Relaxed structures: Pnma MoO3(100) on Pm-3m PbTiO3(110)

3 cells of MoO3(100) on 2 of PbTiO3(110), with [001] along [001]; the film is strained by +0.7% and +0.5% in the plane and −0.5% along its normal. The learned potential PET-MAD placed the film on the substrate, for up to three pairs of terminations. DFT then relaxed up to 6 Å on each side of the interface, with the rest of the substrate held and the rest of the film rigid, and the same atoms of each slab alone.

The strained slab of Pnma MoO3(100) alone (18 Mo and 54 O atoms), relaxed in r2SCAN+rVV10:
72
Lattice="3.9296 0 0 0 11.1145 0 0 0 33.6" pbc="T T F"
O 3.898 1.773 6.996
O 3.898 5.478 6.996
O 3.898 9.183 6.996
Mo 3.716 1.773 8.652
Mo 3.716 5.478 8.651
Mo 3.716 9.183 8.651
O 1.983 1.774 8.859
O 1.983 5.479 8.859
O 1.983 9.184 8.859
O 0.089 3.627 9.176
O 0.089 7.332 9.176
O 0.089 11.036 9.176
O 0.111 1.773 10.991
O 0.112 5.478 10.991
O 0.111 9.182 10.991
O 2.144 3.625 11.301
O 2.144 7.33 11.301
O 2.144 11.035 11.301
Mo 0.417 3.625 11.51
Mo 0.417 7.33 11.51
Mo 0.416 11.034 11.511
O 0.234 3.626 13.171
O 0.234 7.331 13.171
O 0.234 11.036 13.171
O 2.199 1.77 13.759
O 2.199 5.475 13.759
O 2.199 9.18 13.759
Mo 2.374 1.783 15.423
Mo 2.374 5.488 15.423
Mo 2.374 9.193 15.423
O 0.172 1.832 15.637
O 0.172 5.537 15.637
O 0.172 9.241 15.637
O 2.068 3.652 15.944
O 2.068 7.357 15.944
O 2.068 11.062 15.944
O 2.07 1.797 17.757
O 2.07 5.501 17.757
O 2.07 9.206 17.757
O 0.034 3.623 18.069
O 0.034 7.328 18.069
O 0.034 11.033 18.069
Mo 1.762 3.656 18.28
Mo 1.762 7.361 18.28
Mo 1.762 11.066 18.28
O 1.937 3.663 19.944
O 1.937 7.368 19.944
O 1.937 11.073 19.944
O 3.899 1.812 20.537
O 3.899 5.517 20.537
O 3.899 9.222 20.537
Mo 3.727 1.811 22.201
Mo 3.727 5.516 22.201
Mo 3.727 9.221 22.201
O 1.999 1.809 22.419
O 1.999 5.514 22.419
O 1.999 9.219 22.419
O 0.098 3.662 22.719
O 0.098 7.367 22.719
O 0.098 11.071 22.719
O 0.1 1.809 24.542
O 0.1 5.514 24.542
O 0.1 9.219 24.542
O 2.135 3.661 24.87
O 2.135 7.366 24.87
O 2.135 11.071 24.87
Mo 0.401 3.659 25.074
Mo 0.401 7.364 25.074
Mo 0.401 11.068 25.074
O 0.214 3.662 26.729
O 0.214 7.366 26.729
O 0.214 11.071 26.729
